Relaxed point defects in MgAlGeN3 (P21)

Each is one defect in a periodic cell, named by the atoms that it adds and removes. Nearby atoms may have rearranged, and its site needn't be the most stable one. Unless it was free, the lattice is the bulk crystal's, which may come from another functional.

One N vacancy (Al16Ge16Mg16N47, charge +3), loosely relaxed in r2SCAN:
95
Lattice="0 10.2133 0 -5.0054 5.1067 -8.1992 -7.8917 5.1067 8.2111" pbc="T T T"
N -4.094 4.656 -5.943
Mg -4.17 7.67 -5.88
N -4.102 9.762 -5.948
Mg -4.131 12.761 -5.913
N -7.352 9.567 -5.734
N -7.351 14.674 -5.733
Al -5.73 10.233 -5.024
N -5.841 12.116 -4.976
Al -5.727 15.344 -5.018
N -5.852 7.009 -4.928
N -5.6 9.57 -3.273
Al -8.958 12.805 -3.258
Al -5.667 12.796 -3.273
N -5.61 14.671 -3.262
Al -2.489 2.577 -3.192
N -2.621 4.465 -3.206
Al -8.939 7.688 -3.22
Al -5.727 7.691 -3.196
N -9.069 9.574 -3.23
N -2.615 9.568 -3.22
N -9.059 14.681 -3.233
Al -2.53 7.689 -3.12
N -4.105 12.124 -2.464
N -4.123 7.008 -2.443
Ge -4.134 10.245 -2.353
Ge -10.562 10.252 -2.362
Mg -7.327 15.368 -2.376
Ge -4.134 5.128 -2.339
N -7.35 7.227 -2.258
Mg -7.318 10.175 -2.341
N -7.344 12.293 -2.325
Ge -10.556 15.344 -2.347
Ge -6.936 12.937 -0.688
Mg -10.679 12.805 -0.631
N -4.142 4.598 -0.529
Ge -7.227 7.709 -0.458
Mg -4.033 7.675 -0.491
N -10.56 9.801 -0.529
N -4.119 9.758 -0.533
Mg -3.978 12.741 -0.501
N -10.537 14.823 -0.515
Mg -10.514 17.877 -0.522
Ge -0.823 2.605 -0.429
N -0.703 4.46 -0.375
Ge -0.81 7.702 -0.426
N -7.143 9.584 -0.396
N -0.698 9.56 -0.376
N -7.177 14.698 -0.387
N -5.744 7.02 0.384
Ge -5.64 10.237 0.433
N -12.203 12.122 0.408
N -5.778 12.125 0.398
N -12.18 17.219 0.369
Mg -2.415 5.101 0.506
Ge -5.612 5.175 0.463
N -2.336 7.177 0.523
N -8.789 7.282 0.544
Mg -8.881 9.736 0.527
Mg -2.403 10.204 0.51
Ge -12.106 10.266 0.459
Ge -12.095 15.363 0.451
Mg -8.876 15.402 0.502
N -2.321 2.062 0.552
N -5.558 9.785 2.249
N -5.551 4.657 2.258
Mg -5.57 7.669 2.318
Ge -2.325 7.692 2.33
Mg -5.56 12.783 2.335
Ge -2.322 2.584 2.358
Ge -8.773 7.68 2.402
N -8.794 9.577 2.52
N -8.797 14.69 2.468
Ge -8.788 12.904 2.766
Al -3.941 5.129 3.204
N -3.831 7.016 3.204
Al -10.421 10.201 3.243
Al -7.157 10.214 3.21
Al -3.949 10.241 3.197
N -3.836 12.125 3.222
Al -10.459 15.364 3.241
Al -7.119 15.365 3.215
N -10.286 17.234 3.244
N -7.283 7.015 3.268
N -10.322 12.117 3.266
N -7.266 12.119 3.294
N -7.05 14.671 4.948
Al -7.191 7.691 5.011
N -7.043 9.573 4.956
Al -7.148 12.795 5.097
N -5.542 7.02 5.698
N -5.528 12.115 5.743
Mg -8.763 10.202 5.907
Mg -8.764 15.322 5.911
N -8.789 7.212 5.961
N -8.793 12.318 5.953

One N vacancy (Al16Ge16Mg16N47, charge +1), loosely relaxed in r2SCAN:
95
Lattice="0 10.2133 0 -5.0054 5.1067 -8.1992 -7.8917 5.1067 8.2111" pbc="T T T"
N -4.101 4.652 -5.945
Mg -4.147 7.666 -5.878
N -4.104 9.77 -5.946
Mg -4.136 12.753 -5.883
N -7.35 9.571 -5.729
N -7.349 14.678 -5.73
Al -5.726 10.239 -5.008
Al -5.725 15.341 -5.006
N -5.848 7.012 -4.933
N -5.853 12.123 -4.925
N -5.603 9.569 -3.261
N -5.609 14.677 -3.255
Al -2.493 2.573 -3.203
N -2.616 4.465 -3.22
Al -8.939 7.679 -3.21
Al -5.727 7.684 -3.19
Al -2.485 7.687 -3.208
N -9.064 9.571 -3.221
N -2.611 9.573 -3.227
Al -8.947 12.796 -3.222
Al -5.721 12.797 -3.181
N -9.062 14.682 -3.223
N -4.096 7.019 -2.476
N -4.102 12.124 -2.463
Ge -4.122 10.244 -2.35
Ge -10.569 10.253 -2.359
Ge -4.124 5.138 -2.347
N -7.349 7.21 -2.25
Mg -7.317 10.206 -2.32
Mg -7.322 15.312 -2.314
Ge -10.565 15.35 -2.342
N -7.371 12.316 -2.245
N -4.125 4.625 -0.534
Mg -4.025 7.657 -0.508
N -4.113 9.74 -0.534
N -10.55 9.801 -0.522
Mg -10.528 12.768 -0.537
Mg -4.035 12.763 -0.503
N -10.543 14.824 -0.519
Mg -10.495 17.902 -0.513
Ge -0.81 2.609 -0.433
N -0.702 4.468 -0.376
Ge -7.242 7.71 -0.441
Ge -0.803 7.704 -0.435
N -7.142 9.58 -0.38
N -0.698 9.567 -0.379
Ge -7.262 12.821 -0.422
N -7.18 14.677 -0.36
Ge -5.639 5.15 0.442
N -5.74 7.012 0.373
Ge -5.629 10.257 0.44
N -12.185 12.132 0.396
N -5.762 12.122 0.389
Ge -12.086 15.369 0.448
N -12.176 17.231 0.38
N -2.328 2.076 0.539
Mg -2.414 5.103 0.508
N -8.787 7.242 0.539
N -2.324 7.181 0.537
Mg -8.851 10.028 0.531
Mg -2.407 10.21 0.507
Ge -12.1 10.272 0.457
Mg -8.866 15.387 0.513
N -5.545 4.657 2.257
Mg -5.573 7.649 2.314
Ge -2.322 7.692 2.35
N -5.545 9.759 2.256
Mg -5.565 12.767 2.325
Ge -2.321 2.584 2.353
Ge -8.773 7.689 2.373
Ge -8.766 12.8 2.353
N -8.789 9.578 2.499
N -8.795 14.678 2.456
Al -3.95 5.127 3.21
N -3.831 7.016 3.223
Al -10.412 10.228 3.229
Al -7.152 10.235 3.202
Al -3.95 10.234 3.209
N -10.283 12.123 3.218
N -3.831 12.123 3.225
Al -10.413 15.338 3.221
Al -7.156 15.341 3.192
N -10.278 17.228 3.238
N -7.289 7.013 3.269
N -7.284 12.122 3.255
N -7.045 9.574 4.949
N -7.049 14.677 4.942
Al -7.18 7.689 5.017
Al -7.179 12.794 5.019
N -5.543 7.025 5.729
N -5.548 12.124 5.734
Mg -8.762 10.208 5.899
Mg -8.761 15.319 5.9
N -8.789 7.214 5.959
N -8.79 12.318 5.951

One N vacancy (Al16Ge16Mg16N47, charge -1), loosely relaxed in r2SCAN:
95
Lattice="0 10.2133 0 -5.0054 5.1067 -8.1992 -7.8917 5.1067 8.2111" pbc="T T T"
N -4.09 4.662 -5.945
Mg -4.111 7.654 -5.856
N -4.09 9.762 -5.938
Mg -4.092 12.768 -5.91
N -7.35 9.577 -5.735
N -7.349 14.682 -5.734
Al -5.713 10.242 -5.021
N -5.801 12.128 -5.006
Al -5.716 15.356 -5.02
N -5.857 7.024 -4.938
N -5.598 9.566 -3.27
Al -8.91 12.785 -3.261
Al -5.676 12.806 -3.258
N -5.576 14.695 -3.282
Al -2.473 2.569 -3.188
N -2.606 4.452 -3.183
Al -8.951 7.676 -3.225
Al -5.734 7.681 -3.177
N -9.059 9.57 -3.237
N -2.611 9.586 -3.185
N -9.065 14.682 -3.243
Al -2.512 7.695 -3.125
N -4.087 12.127 -2.473
N -7.268 12.325 -2.471
N -4.131 7.027 -2.401
Ge -4.121 5.144 -2.327
N -7.364 7.201 -2.261
Mg -7.313 10.236 -2.337
Ge -10.548 10.264 -2.35
Ge -4.13 10.252 -2.339
Ge -10.553 15.343 -2.328
Mg -7.311 15.282 -2.322
Ge -7.446 12.719 -0.589
N -4.128 4.617 -0.521
Mg -4.057 7.663 -0.461
N -4.127 9.746 -0.522
N -10.502 9.821 -0.503
Mg -10.341 12.729 -0.467
Mg -4.086 12.755 -0.502
N -10.532 14.807 -0.513
Mg -10.448 17.925 -0.501
Ge -0.778 2.612 -0.426
N -0.69 4.475 -0.362
Ge -7.272 7.7 -0.436
Ge -0.775 7.711 -0.414
N -7.174 9.565 -0.385
N -0.676 9.579 -0.358
N -7.19 14.636 -0.399
N -5.839 12.122 0.328
Ge -5.688 5.112 0.42
N -5.77 6.992 0.379
Ge -5.667 10.279 0.429
N -12.139 12.151 0.389
N -12.138 17.231 0.372
N -2.323 2.083 0.525
Mg -2.417 5.106 0.5
N -2.317 7.19 0.526
Mg -2.407 10.217 0.501
Ge -12.062 10.29 0.457
Mg -8.842 15.313 0.548
Ge -12.056 15.361 0.452
N -8.784 7.178 0.557
Mg -8.8 10.336 0.558
Ge -2.333 2.589 2.343
N -5.567 4.644 2.253
Mg -5.6 7.646 2.306
Ge -2.312 7.689 2.338
N -5.563 9.763 2.253
Ge -8.923 12.706 2.32
Mg -5.661 12.75 2.278
Ge -8.769 7.696 2.367
N -8.797 9.582 2.494
N -8.812 14.666 2.511
Al -3.97 5.121 3.188
N -3.843 7.013 3.168
Al -3.967 10.238 3.195
Al -7.17 10.253 3.221
N -3.861 12.132 3.195
Al -10.392 15.333 3.245
Al -7.186 15.317 3.203
N -7.293 7.008 3.283
Al -10.412 10.243 3.27
N -7.334 12.117 3.294
N -10.271 17.236 3.253
N -10.373 12.101 3.406
Al -7.154 7.685 5.03
N -7.04 9.57 4.966
Al -7.186 12.791 5.017
N -7.034 14.679 4.969
N -5.514 7.031 5.722
N -5.544 12.124 5.748
Mg -8.752 10.223 5.909
Mg -8.746 15.315 5.911
N -8.767 7.208 5.971
N -8.788 12.329 5.993

One N vacancy (Al16Ge16Mg16N47, charge -3, atomic moments summing to 0.9 μB), relaxed in r2SCAN:
95
Lattice="0 10.2133 0 -5.0054 5.1067 -8.1992 -7.8917 5.1067 8.2111" pbc="T T T"
N -4.097 4.666 -5.951
Mg -4.047 7.646 -5.902
N -4.106 9.766 -5.935
Mg -4.104 12.782 -5.898
N -7.349 9.586 -5.733
N -7.349 14.696 -5.728
N -5.834 7.042 -4.956
Al -5.717 10.246 -5.008
N -5.809 12.135 -4.986
Al -5.706 15.37 -5.027
N -5.615 9.576 -3.256
N -5.572 14.702 -3.29
Al -2.482 2.582 -3.214
N -2.604 4.466 -3.216
Al -8.939 7.677 -3.213
Al -5.732 7.686 -3.183
Al -2.491 7.7 -3.163
N -9.044 9.57 -3.225
N -2.623 9.591 -3.184
Al -8.913 12.784 -3.2
Al -5.703 12.81 -3.226
N -9.074 14.684 -3.245
N -4.088 12.137 -2.479
N -4.117 7.038 -2.419
N -7.277 12.345 -2.416
Ge -4.111 5.154 -2.344
N -7.35 7.182 -2.265
Ge -10.55 10.245 -2.331
Mg -7.324 10.273 -2.278
Ge -4.136 10.258 -2.333
Ge -10.573 15.346 -2.343
Mg -7.311 15.253 -2.309
N -4.096 4.637 -0.535
Mg -4.047 7.673 -0.474
N -10.551 9.672 -0.543
N -4.126 9.741 -0.525
Mg -4.092 12.775 -0.508
N -10.581 14.852 -0.534
Mg -10.45 17.828 -0.492
Ge -0.808 2.609 -0.444
N -0.717 4.479 -0.378
Ge -7.256 7.663 -0.424
Ge -0.783 7.735 -0.408
N -7.165 9.517 -0.368
N -0.688 9.6 -0.354
Mg -10.322 12.746 -0.416
Ge -7.577 12.708 -0.44
N -7.137 14.672 -0.4
N -5.792 12.127 0.332
Ge -5.662 5.123 0.425
N -5.73 7.002 0.399
Ge -12.03 10.294 0.44
Ge -5.678 10.295 0.432
N -12.174 12.15 0.352
Ge -12.084 15.363 0.449
N -12.171 17.233 0.397
N -2.352 2.092 0.528
Mg -2.415 5.121 0.506
N -2.322 7.204 0.543
Mg -2.419 10.231 0.503
Mg -8.85 10.323 0.525
Mg -8.841 15.202 0.547
N -8.769 7.111 0.555
Ge -8.865 12.705 2.14
Ge -2.332 2.595 2.342
N -5.542 4.647 2.263
Mg -5.588 7.657 2.32
N -5.553 9.759 2.256
Mg -5.673 12.746 2.274
Ge -8.762 7.66 2.358
Ge -2.319 7.7 2.361
N -8.79 9.532 2.485
N -8.799 14.718 2.553
Al -3.963 5.128 3.21
N -3.84 7.022 3.202
Al -3.973 10.246 3.202
Al -10.384 10.27 3.219
Al -7.182 10.26 3.2
N -3.849 12.139 3.209
Al -10.387 15.332 3.239
Al -7.178 15.322 3.205
N -10.288 17.235 3.242
N -7.275 7.008 3.284
N -7.311 12.107 3.324
N -10.312 12.119 3.372
Al -7.157 7.678 5.027
N -7.053 9.559 4.95
Al -7.177 12.795 5.014
N -7.031 14.68 4.967
N -5.537 7.015 5.732
N -5.534 12.125 5.742
N -8.79 7.212 5.945
Mg -8.754 10.232 5.89
Mg -8.747 15.317 5.897
N -8.787 12.34 6.003

One N vacancy (Al16Ge16Mg16N47, charge -2, atomic moments summing to 0.4 μB), relaxed in r2SCAN:
95
Lattice="0 10.2133 0 -5.0054 5.1067 -8.1992 -7.8917 5.1067 8.2111" pbc="T T T"
N -4.095 4.665 -5.945
Mg -4.075 7.635 -5.88
N -4.095 9.752 -5.932
Mg -4.099 12.778 -5.909
N -7.349 9.579 -5.739
N -7.35 14.687 -5.731
Al -5.715 10.241 -5.016
N -5.804 12.13 -4.996
Al -5.711 15.362 -5.027
N -5.847 7.033 -4.946
N -5.61 9.578 -3.261
N -5.573 14.702 -3.288
Al -2.481 2.584 -3.204
N -2.602 4.469 -3.209
Al -8.949 7.672 -3.219
Al -5.731 7.691 -3.182
N -9.056 9.564 -3.243
N -2.619 9.596 -3.176
Al -8.909 12.774 -3.232
Al -5.691 12.811 -3.244
N -9.062 14.672 -3.24
Al -2.497 7.705 -3.144
N -4.091 12.139 -2.473
N -4.122 7.038 -2.415
N -7.27 12.341 -2.432
Ge -4.113 5.155 -2.343
N -7.356 7.207 -2.262
Ge -10.555 10.238 -2.348
Mg -7.328 10.257 -2.309
Ge -4.137 10.262 -2.332
Ge -10.553 15.321 -2.322
Mg -7.306 15.285 -2.328
N -10.559 9.677 -0.559
N -4.114 4.636 -0.531
Mg -4.048 7.67 -0.471
N -4.134 9.745 -0.521
Ge -7.479 12.747 -0.503
Mg -4.098 12.773 -0.504
N -10.53 14.782 -0.504
Mg -10.452 17.846 -0.498
Ge -0.808 2.608 -0.439
N -0.701 4.475 -0.374
Ge -7.273 7.703 -0.429
Ge -0.772 7.721 -0.408
N -7.196 9.567 -0.365
Mg -10.334 12.675 -0.431
N -7.16 14.68 -0.415
N -0.68 9.586 -0.348
N -5.822 12.122 0.335
Ge -5.674 5.14 0.415
N -5.755 7.018 0.385
Ge -12.03 10.292 0.447
Ge -5.681 10.282 0.434
N -12.177 12.149 0.367
N -12.154 17.206 0.385
N -2.355 2.089 0.525
Mg -2.412 5.114 0.5
N -2.317 7.196 0.533
Mg -2.413 10.222 0.502
Mg -8.895 10.341 0.528
Ge -12.062 15.337 0.454
N -8.775 7.15 0.559
Mg -8.826 15.282 0.558
N -5.559 4.654 2.248
Ge -8.849 12.733 2.246
Ge -2.333 2.59 2.341
Mg -5.591 7.653 2.316
Ge -2.314 7.693 2.347
N -5.555 9.759 2.257
Mg -5.667 12.753 2.28
Ge -8.767 7.687 2.365
N -8.784 9.566 2.488
N -8.813 14.715 2.537
Al -3.966 5.122 3.192
N -3.838 7.014 3.184
Al -7.168 10.247 3.221
Al -3.968 10.238 3.201
Al -10.391 10.277 3.228
N -3.856 12.132 3.201
Al -7.185 15.33 3.202
N -10.285 17.245 3.246
N -7.283 7.016 3.285
N -7.307 12.101 3.321
Al -10.396 15.342 3.251
N -10.32 12.132 3.385
Al -7.155 7.675 5.034
N -7.04 9.555 4.97
Al -7.175 12.785 5.022
N -7.04 14.672 4.955
N -5.524 7.011 5.725
N -5.535 12.098 5.75
Mg -8.752 10.229 5.897
Mg -8.744 15.313 5.91
N -8.786 7.208 5.953
N -8.784 12.335 6

One N vacancy (Al16Ge16Mg16N47, atomic moments summing to 0.7 μB), loosely relaxed in r2SCAN:
95
Lattice="0 10.2133 0 -5.0054 5.1067 -8.1992 -7.8917 5.1067 8.2111" pbc="T T T"
N -4.096 4.655 -5.943
Mg -4.132 7.661 -5.864
N -4.096 9.767 -5.942
Mg -4.114 12.759 -5.896
N -7.351 9.573 -5.733
N -7.35 14.679 -5.734
Al -5.72 10.239 -5.017
N -5.828 12.125 -4.968
Al -5.722 15.347 -5.013
N -5.855 7.016 -4.936
N -5.6 9.565 -3.268
N -5.593 14.685 -3.268
Al -2.482 2.57 -3.194
N -2.61 4.457 -3.199
Al -8.947 7.676 -3.22
Al -5.732 7.681 -3.183
Al -2.501 7.691 -3.164
N -9.063 9.569 -3.231
N -2.611 9.58 -3.204
Al -8.926 12.79 -3.247
Al -5.7 12.8 -3.222
N -9.065 14.682 -3.234
N -4.095 12.125 -2.469
N -4.114 7.022 -2.437
Ge -10.557 10.257 -2.352
N -7.314 12.317 -2.372
Ge -4.124 5.14 -2.336
N -7.359 7.205 -2.256
Mg -7.314 10.217 -2.334
Ge -4.127 10.248 -2.345
Ge -10.559 15.346 -2.333
Mg -7.317 15.296 -2.318
N -4.127 4.62 -0.526
Mg -4.042 7.66 -0.484
N -4.121 9.743 -0.529
N -10.521 9.812 -0.509
Mg -10.431 12.746 -0.501
Ge -7.357 12.766 -0.509
Mg -4.061 12.759 -0.503
N -10.536 14.813 -0.515
Mg -10.467 17.915 -0.504
Ge -0.791 2.612 -0.428
N -0.695 4.473 -0.368
Ge -7.261 7.705 -0.439
Ge -0.787 7.708 -0.425
N -7.16 9.573 -0.386
N -0.685 9.575 -0.368
N -7.186 14.652 -0.381
Ge -5.666 5.129 0.43
N -5.758 7.001 0.374
Ge -5.65 10.27 0.433
N -12.158 12.141 0.395
N -5.804 12.124 0.354
Ge -12.069 15.365 0.449
N -12.155 17.231 0.376
N -2.324 2.08 0.531
Mg -2.416 5.105 0.503
N -8.784 7.203 0.55
N -2.32 7.186 0.529
Mg -8.821 10.206 0.547
Mg -2.407 10.214 0.503
Ge -12.079 10.28 0.459
Mg -8.852 15.346 0.532
Ge -2.328 2.587 2.347
N -5.558 4.65 2.254
Mg -5.588 7.648 2.306
Ge -2.317 7.69 2.341
N -5.556 9.762 2.252
Ge -8.843 12.756 2.348
Mg -5.615 12.759 2.297
Ge -8.77 7.694 2.368
N -8.794 9.583 2.495
N -8.804 14.672 2.488
Al -3.961 5.123 3.197
N -3.839 7.014 3.19
Al -7.161 10.245 3.213
Al -3.96 10.236 3.201
N -3.848 12.128 3.207
Al -10.402 15.338 3.235
Al -7.171 15.329 3.199
N -10.273 17.234 3.246
N -7.29 7.012 3.277
Al -10.414 10.235 3.253
N -10.333 12.112 3.321
N -7.308 12.121 3.279
Al -7.165 7.687 5.025
N -7.043 9.572 4.959
Al -7.181 12.793 5.021
N -7.041 14.679 4.958
N -5.524 7.027 5.728
N -5.545 12.123 5.744
Mg -8.757 10.216 5.905
Mg -8.753 15.318 5.906
N -8.776 7.211 5.967
N -8.789 12.324 5.973

One N vacancy (Al16Ge16Mg16N47, charge +2, atomic moments summing to 0.5 μB), loosely relaxed in r2SCAN:
95
Lattice="0 10.2133 0 -5.0054 5.1067 -8.1992 -7.8917 5.1067 8.2111" pbc="T T T"
N -4.098 4.654 -5.945
Mg -4.16 7.666 -5.879
N -4.103 9.765 -5.948
Mg -4.134 12.757 -5.896
N -7.352 9.57 -5.731
N -7.35 14.676 -5.731
Al -5.727 10.235 -5.016
Al -5.725 15.342 -5.012
N -5.85 7.01 -4.932
N -5.848 12.119 -4.947
N -5.601 9.569 -3.266
N -5.608 14.675 -3.259
Al -2.491 2.575 -3.196
N -2.619 4.465 -3.212
Al -8.941 7.684 -3.217
Al -5.726 7.687 -3.194
Al -2.501 7.69 -3.167
N -9.068 9.573 -3.224
N -2.612 9.572 -3.223
Al -8.956 12.802 -3.242
Al -5.693 12.799 -3.223
N -9.062 14.683 -3.228
N -4.106 7.015 -2.461
N -4.102 12.123 -2.462
Ge -4.127 10.244 -2.351
Ge -10.568 10.252 -2.359
Ge -4.129 5.134 -2.343
N -7.351 7.217 -2.256
Mg -7.317 10.192 -2.334
N -7.358 12.307 -2.291
Ge -10.563 15.347 -2.343
Mg -7.323 15.339 -2.349
Mg -10.578 12.78 -0.568
Ge -7.114 12.878 -0.554
N -4.133 4.613 -0.531
Ge -7.232 7.708 -0.453
Mg -4.025 7.667 -0.501
N -4.115 9.75 -0.533
N -10.56 9.794 -0.528
Mg -4.008 12.756 -0.505
N -10.537 14.827 -0.515
Mg -10.511 17.884 -0.522
Ge -0.813 2.608 -0.43
N -0.702 4.464 -0.375
Ge -0.807 7.703 -0.43
N -7.139 9.582 -0.393
N -0.7 9.565 -0.377
N -7.177 14.697 -0.376
N -5.74 7.017 0.378
Ge -5.633 10.244 0.437
N -12.189 12.127 0.4
N -5.766 12.123 0.392
Ge -12.09 15.365 0.448
N -12.181 17.224 0.378
N -2.326 2.071 0.544
Mg -2.414 5.102 0.507
Ge -5.623 5.164 0.453
N -2.33 7.178 0.532
N -8.789 7.278 0.541
Mg -8.871 9.844 0.529
Mg -2.405 10.209 0.51
Ge -12.104 10.268 0.457
Mg -8.871 15.403 0.508
N -5.548 4.656 2.256
Mg -5.572 7.66 2.316
Ge -2.324 7.692 2.341
N -5.552 9.773 2.253
Mg -5.561 12.774 2.332
Ge -2.319 2.585 2.354
Ge -8.773 7.684 2.393
N -8.792 9.577 2.516
Ge -8.78 12.845 2.533
N -8.797 14.691 2.462
Al -3.947 5.128 3.207
N -3.833 7.016 3.213
Al -10.418 10.215 3.237
Al -7.154 10.225 3.208
Al -3.949 10.238 3.204
N -10.305 12.119 3.245
N -3.832 12.124 3.222
Al -10.437 15.349 3.232
Al -7.139 15.352 3.204
N -10.282 17.229 3.242
N -7.284 7.014 3.272
N -7.274 12.121 3.274
N -7.051 14.677 4.944
Al -7.184 7.69 5.021
N -7.044 9.573 4.954
Al -7.17 12.798 5.053
N -5.541 7.023 5.72
N -5.543 12.121 5.733
Mg -8.763 10.206 5.904
Mg -8.763 15.321 5.906
N -8.789 7.213 5.963
N -8.791 12.318 5.955

One N vacancy (Al16Ge16Mg16N47, charge +3), relaxed in HSE06:
95
Lattice="0 10.2133 0 -5.0054 5.1067 -8.1992 -7.8917 5.1067 8.2111" pbc="T T T"
N -4.102 9.765 -5.955
N -4.095 4.662 -5.949
Mg -4.169 7.67 -5.882
Mg -4.13 12.762 -5.918
N -7.353 9.56 -5.733
N -7.351 14.667 -5.729
Al -5.731 10.231 -5.025
N -5.842 12.115 -4.986
Al -5.727 15.343 -5.016
N -5.855 7.01 -4.93
N -5.596 9.571 -3.272
Al -8.955 12.806 -3.256
Al -5.665 12.793 -3.285
N -5.606 14.669 -3.26
Al -2.49 2.577 -3.19
N -2.625 4.465 -3.204
Al -8.937 7.69 -3.218
Al -5.726 7.69 -3.196
N -9.071 9.577 -3.228
N -2.62 9.567 -3.221
N -9.062 14.683 -3.232
Al -2.539 7.684 -3.117
N -4.107 12.118 -2.464
N -4.127 7 -2.439
Ge -10.562 10.249 -2.361
Ge -4.134 10.243 -2.354
Ge -10.555 15.346 -2.351
Mg -7.326 15.37 -2.377
Ge -4.135 5.125 -2.339
N -7.349 7.231 -2.252
Mg -7.316 10.175 -2.339
N -7.338 12.298 -2.316
Ge -6.906 12.948 -0.701
Mg -10.7 12.821 -0.645
N -4.152 4.599 -0.532
Ge -7.221 7.707 -0.456
Mg -4.034 7.675 -0.488
N -10.567 9.799 -0.535
N -4.124 9.762 -0.538
Mg -3.972 12.739 -0.497
N -10.541 14.834 -0.52
Mg -10.518 17.87 -0.525
Ge -0.822 2.6 -0.422
N -0.698 4.451 -0.371
Ge -0.811 7.702 -0.426
N -7.143 9.577 -0.392
N -0.694 9.555 -0.372
N -7.175 14.691 -0.382
N -5.747 7.016 0.385
Ge -5.642 10.237 0.428
N -12.202 12.115 0.404
N -5.784 12.12 0.395
Ge -12.096 15.364 0.448
N -12.187 17.213 0.364
Mg -2.417 5.101 0.504
Ge -5.617 5.177 0.461
N -2.331 7.182 0.526
N -8.784 7.297 0.549
Mg -8.889 9.721 0.523
Mg -2.404 10.202 0.512
Ge -12.104 10.263 0.455
Mg -8.875 15.408 0.502
N -2.315 2.065 0.558
N -5.56 9.795 2.243
N -5.551 4.663 2.252
Mg -5.569 7.673 2.319
Ge -2.325 7.69 2.33
Mg -5.56 12.786 2.333
Ge -2.323 2.582 2.361
Ge -8.775 7.679 2.408
N -8.796 9.57 2.52
N -8.797 14.683 2.468
Ge -8.79 12.913 2.799
Al -3.94 5.131 3.205
N -3.828 7.019 3.206
Al -10.422 10.2 3.243
Al -7.159 10.214 3.21
Al -3.948 10.242 3.197
N -3.834 12.128 3.223
Al -10.461 15.365 3.239
Al -7.119 15.367 3.214
N -10.285 17.235 3.245
N -7.286 7.017 3.266
N -10.318 12.118 3.264
N -7.271 12.121 3.291
N -7.046 14.671 4.947
Al -7.192 7.69 5.008
N -7.038 9.573 4.958
Al -7.142 12.794 5.099
N -5.541 7.014 5.697
N -5.526 12.11 5.741
Mg -8.764 10.201 5.91
Mg -8.764 15.32 5.912
N -8.788 7.215 5.969
N -8.794 12.324 5.955

One N vacancy (Al16Ge16Mg16N47, charge +2, atomic moments summing to 0.5 μB), relaxed in HSE06:
95
Lattice="0 10.2133 0 -5.0054 5.1067 -8.1992 -7.8917 5.1067 8.2111" pbc="T T T"
N -4.098 4.66 -5.951
N -4.103 9.769 -5.953
Mg -4.157 7.666 -5.882
Mg -4.133 12.759 -5.901
N -7.352 9.563 -5.729
N -7.351 14.669 -5.728
Al -5.728 10.235 -5.016
N -5.849 12.121 -4.954
Al -5.726 15.343 -5.012
N -5.854 7.012 -4.934
N -5.598 9.571 -3.265
N -5.604 14.675 -3.257
Al -2.491 2.575 -3.195
N -2.623 4.467 -3.212
Al -8.94 7.684 -3.214
Al -5.725 7.687 -3.194
Al -2.508 7.687 -3.165
N -9.071 9.575 -3.224
N -2.617 9.572 -3.222
Al -8.953 12.801 -3.237
Al -5.691 12.797 -3.232
N -9.065 14.684 -3.227
N -4.109 7.008 -2.459
N -4.104 12.118 -2.464
Ge -10.567 10.25 -2.359
Ge -4.128 10.243 -2.353
Ge -4.129 5.134 -2.344
Mg -7.317 10.191 -2.331
N -7.352 12.312 -2.277
Ge -10.562 15.348 -2.347
Mg -7.323 15.343 -2.349
N -7.349 7.223 -2.249
Mg -10.589 12.789 -0.574
Ge -7.097 12.883 -0.557
N -4.14 4.617 -0.535
Mg -4.027 7.667 -0.499
N -10.568 9.792 -0.534
N -4.122 9.754 -0.538
Mg -4.003 12.755 -0.501
N -10.545 14.835 -0.522
Mg -10.512 17.878 -0.523
Ge -0.812 2.604 -0.426
N -0.698 4.456 -0.372
Ge -7.228 7.708 -0.449
Ge -0.807 7.703 -0.427
N -7.14 9.576 -0.387
N -0.696 9.558 -0.373
N -7.174 14.689 -0.372
N -5.744 7.013 0.379
Ge -5.637 10.245 0.433
N -12.191 12.12 0.395
N -5.772 12.118 0.39
Ge -12.092 15.364 0.446
N -12.185 17.217 0.373
N -2.319 2.075 0.549
Mg -2.413 5.102 0.507
Ge -5.624 5.166 0.451
N -2.326 7.184 0.536
N -8.783 7.284 0.547
Mg -8.878 9.841 0.526
Mg -2.406 10.208 0.51
Ge -12.103 10.266 0.453
Mg -8.873 15.399 0.508
N -5.553 9.781 2.246
N -5.549 4.662 2.251
Mg -5.571 7.663 2.317
Ge -2.323 7.691 2.342
Mg -5.564 12.776 2.331
Ge -2.322 2.583 2.356
Ge -8.772 7.682 2.398
N -8.793 9.569 2.514
Ge -8.782 12.847 2.539
N -8.796 14.683 2.465
Al -3.945 5.129 3.207
N -3.828 7.019 3.216
Al -10.418 10.217 3.236
Al -7.156 10.225 3.206
Al -3.949 10.239 3.203
N -10.298 12.123 3.244
N -3.831 12.127 3.223
Al -10.437 15.351 3.232
Al -7.138 15.354 3.205
N -10.28 17.232 3.242
N -7.287 7.015 3.27
N -7.283 12.123 3.271
N -7.046 14.676 4.946
Al -7.183 7.689 5.018
N -7.04 9.574 4.954
Al -7.167 12.795 5.055
N -5.54 7.017 5.72
N -5.541 12.114 5.732
Mg -8.763 10.205 5.905
Mg -8.763 15.32 5.907
N -8.788 7.217 5.968
N -8.792 12.323 5.96
